Relaxed structures from a DFT study of NH2 adsorbed on AlN(0001), with NH2 on three in four of the top Al atoms and NH3 on the rest

They can include metastable forms and reference structures, such as a clean host or a free molecule. Learned potentials proposed many of the starting structures, and made any amorphous part.

A slab (Al48H38N61, net moment 1 μB), relaxed in r2SCAN+rVV10 with the first 57 atoms held:
147
Lattice="10.7517 0 0 -5.3759 9.3113 0 0 0 29" pbc="T T F"
H 1.787 0.009 5
H -0.886 1.552 5
H 1.786 3.095 5
H 7.163 3.113 5
H 4.49 4.656 5
H 1.787 6.216 5
H 7.163 6.199 5
H -0.885 7.759 5
H 1.787 9.303 5
N 7.169 0.002 6.022
N 4.48 1.552 6.023
N 9.854 1.552 6.022
N 1.793 3.106 6.022
N 7.169 3.103 6.022
N -0.896 4.656 6.023
N 4.478 4.656 6.022
N -3.583 6.209 6.023
N 1.793 6.206 6.022
N -0.897 7.76 6.023
N 4.48 7.759 6.023
N -3.583 9.31 6.023
Al 3.621 0.063 6.587
Al 0.896 1.552 6.617
Al 6.199 1.552 6.587
Al 3.62 3.041 6.587
Al -1.755 3.167 6.587
Al 0.823 4.656 6.587
Al 6.272 4.656 6.617
Al -1.755 6.144 6.587
Al 3.62 6.271 6.587
Al 0.896 7.76 6.617
Al 6.199 7.759 6.587
Al 3.621 9.248 6.587
N 3.584 0 8.482
N 8.96 0 8.482
N 0.896 1.552 8.482
N 6.272 1.552 8.482
N -1.792 3.104 8.482
N 3.584 3.104 8.482
N 0.896 4.656 8.482
N 6.272 4.656 8.482
N -1.792 6.207 8.482
N 3.584 6.207 8.482
N -4.48 7.759 8.482
N 0.896 7.759 8.482
Al 1.792 0 9.07
Al 7.168 0 9.07
Al -0.896 1.552 9.07
Al 4.48 1.552 9.07
Al 1.792 3.104 9.07
Al 7.168 3.104 9.07
Al -0.896 4.656 9.07
Al 4.48 4.656 9.07
Al -3.584 6.207 9.07
Al 1.792 6.207 9.07
Al -0.896 7.759 9.07
Al 4.48 7.759 9.07
N 1.791 0.009 10.96
N -0.89 1.549 10.967
N 4.478 1.556 10.974
N 1.789 3.102 10.968
N 7.162 3.108 10.965
N -0.894 4.654 10.969
N 4.481 4.654 10.967
N 1.792 6.209 10.968
N 7.164 6.202 10.959
N -0.891 7.76 10.958
N 4.483 7.758 10.973
N 1.791 9.309 10.971
Al 6.272 1.556 11.547
Al 8.956 3.099 11.547
Al -1.796 6.211 11.543
Al -4.467 7.762 11.546
Al 8.964 0 11.55
Al 0.899 1.554 11.578
Al 3.577 3.11 11.568
Al 0.9 4.654 11.559
Al 6.267 4.658 11.575
Al 3.586 6.201 11.559
Al 0.893 7.755 11.559
Al -1.795 9.307 11.55
N 8.951 3.098 13.436
N -1.792 6.214 13.429
N -4.458 7.766 13.434
N -1.791 9.305 13.441
N 6.273 1.548 13.456
N 0.895 1.556 13.475
N 3.573 3.106 13.47
N 0.894 4.665 13.464
N 6.265 4.659 13.468
N 3.59 6.206 13.46
N 0.896 7.761 13.457
N 3.583 9.304 13.461
Al 7.156 0.003 13.979
Al 4.475 1.546 13.979
Al -0.91 4.657 13.959
Al -3.577 6.206 14.047
Al 1.797 6.212 14.045
Al -0.899 7.759 14.05
Al 4.509 7.751 13.964
Al 1.8 0.009 14.062
Al -0.895 1.562 14.058
Al 1.777 3.11 14.095
Al 7.167 3.112 14.062
Al 4.48 4.648 14.091
N 1.899 0.102 15.927
N 4.434 1.538 15.917
N 9.76 1.502 15.936
N 1.618 3.173 15.946
N 7.184 3.163 15.924
N 4.495 4.572 15.947
N -1.002 4.66 15.905
N 7.112 6.259 15.916
N 1.932 6.376 15.917
N -0.849 7.683 15.908
N 4.722 7.738 15.916
N 2.136 9.145 15.941
H 8.467 0.236 16.042
H 2.197 8.083 16.014
H 5.628 7.215 16.098
H 3.538 1.077 16.178
H 4.446 2.511 16.236
H 6.311 3.601 16.22
H -1.893 4.208 16.184
H -0.988 5.633 16.241
H -0.143 1.908 16.326
H 9.041 2.131 16.285
H -0.219 4.118 16.284
H 2.72 5.832 16.259
H -2.815 6.697 16.317
H 0.067 7.74 16.323
H 4.815 8.693 16.272
H 1.149 0.604 16.383
H 5.21 1.061 16.4
H 7.154 2.273 16.404
H 1.786 4.055 16.41
H 7.083 5.344 16.351
H 3.982 7.277 16.438
H -1.438 8.308 16.443
H -3.438 8.529 16.419
H 1.988 2.445 16.541
H 3.702 4.236 16.473
H 5.04 5.181 16.541
H 1.15 6.162 16.524
N 6.776 0.271 17.133
H 1.135 8.737 17.645
H 7.463 0.716 17.746

A slab (Al48H38N61, net moment 1 μB), relaxed in r2SCAN+rVV10 with the first 57 atoms held:
147
Lattice="10.7517 0 0 -5.3759 9.3113 0 0 0 29" pbc="T T F"
H 1.787 0.009 5
H -0.886 1.552 5
H 1.786 3.095 5
H 7.163 3.113 5
H 4.49 4.656 5
H 1.787 6.216 5
H 7.163 6.199 5
H -0.885 7.759 5
H 1.787 9.303 5
N 7.169 0.002 6.022
N 4.48 1.552 6.023
N 9.854 1.552 6.022
N 1.793 3.106 6.022
N 7.169 3.103 6.022
N -0.896 4.656 6.023
N 4.478 4.656 6.022
N -3.583 6.209 6.023
N 1.793 6.206 6.022
N -0.897 7.76 6.023
N 4.48 7.759 6.023
N -3.583 9.31 6.023
Al 3.621 0.063 6.587
Al 0.896 1.552 6.617
Al 6.199 1.552 6.587
Al 3.62 3.041 6.587
Al -1.755 3.167 6.587
Al 0.823 4.656 6.587
Al 6.272 4.656 6.617
Al -1.755 6.144 6.587
Al 3.62 6.271 6.587
Al 0.896 7.76 6.617
Al 6.199 7.759 6.587
Al 3.621 9.248 6.587
N 3.584 0 8.482
N 8.96 0 8.482
N 0.896 1.552 8.482
N 6.272 1.552 8.482
N -1.792 3.104 8.482
N 3.584 3.104 8.482
N 0.896 4.656 8.482
N 6.272 4.656 8.482
N -1.792 6.207 8.482
N 3.584 6.207 8.482
N -4.48 7.759 8.482
N 0.896 7.759 8.482
Al 1.792 0 9.07
Al 7.168 0 9.07
Al -0.896 1.552 9.07
Al 4.48 1.552 9.07
Al 1.792 3.104 9.07
Al 7.168 3.104 9.07
Al -0.896 4.656 9.07
Al 4.48 4.656 9.07
Al -3.584 6.207 9.07
Al 1.792 6.207 9.07
Al -0.896 7.759 9.07
Al 4.48 7.759 9.07
N 1.791 0.007 10.946
N 7.161 6.203 10.945
N -0.889 7.757 10.946
N 7.164 -0.001 10.951
N -0.892 1.548 10.952
N 4.48 1.554 10.958
N 1.786 3.103 10.951
N 7.169 3.108 10.951
N -0.895 4.654 10.957
N 4.483 4.651 10.951
N 1.795 6.212 10.95
N 4.478 7.759 10.958
Al 8.954 0.003 11.567
Al 0.896 1.553 11.584
Al 6.278 1.556 11.566
Al 3.575 3.107 11.567
Al 8.96 3.096 11.566
Al 0.903 4.662 11.565
Al 6.271 4.654 11.583
Al -1.8 6.211 11.551
Al 3.587 6.199 11.567
Al -4.473 7.764 11.555
Al 0.899 7.759 11.578
Al -1.793 9.304 11.553
N -1.783 3.095 13.45
N 0.901 4.677 13.45
N -1.808 6.211 13.426
N -4.469 7.772 13.43
N -1.788 9.296 13.43
N 0.896 1.552 13.464
N 6.275 1.564 13.45
N 3.562 3.099 13.452
N 6.271 4.654 13.462
N 3.599 6.193 13.452
N 0.9 7.759 13.456
N 3.571 9.308 13.452
Al 4.474 1.545 13.969
Al -0.901 4.665 13.964
Al -0.894 7.744 14.048
Al 4.49 7.759 13.972
Al 1.804 0.003 14.074
Al 7.154 0.005 14.086
Al 9.858 1.538 14.088
Al 1.766 3.111 14.085
Al 7.179 3.114 14.086
Al 4.486 4.631 14.087
Al 1.811 6.225 14.083
Al 7.156 6.217 14.07
N 1.879 0.148 15.926
N 6.998 0.055 15.933
N 9.886 1.387 15.932
N 4.422 1.486 15.899
N 1.562 3.182 15.927
N 7.304 3.218 15.932
N 4.524 4.431 15.929
N -0.95 4.752 15.896
N 6.987 6.21 15.915
N 1.949 6.369 15.926
N -0.827 7.644 15.91
N 4.578 7.748 15.901
H 1.009 0.576 16.239
H 5.2 0.9 16.223
H 3.507 1.063 16.168
H -1.852 4.358 16.197
H 7.076 5.253 16.247
H -0.881 5.755 16.162
H 5.402 7.159 16.159
H -0.027 8.194 16.223
H 4.712 8.713 16.224
H 4.526 2.444 16.25
H -0.172 4.193 16.26
H 3.702 7.368 16.267
H 7.179 0.921 16.417
H 9.061 1.085 16.428
H 7.964 2.624 16.412
H 1.781 4.053 16.389
H 3.666 4.191 16.403
H 2.591 5.755 16.406
H -1.621 8.046 16.389
H -0.362 2.083 16.467
H 1.874 2.41 16.501
H 6.45 3.308 16.467
H 5.05 5.087 16.493
H 1.119 6.494 16.491
H -3.156 6.753 16.514
H -3.392 8.644 16.516
H 1.986 8.581 16.458
N -1.941 7.207 18.449
H -1.696 6.211 18.489
H -1.08 7.669 18.76
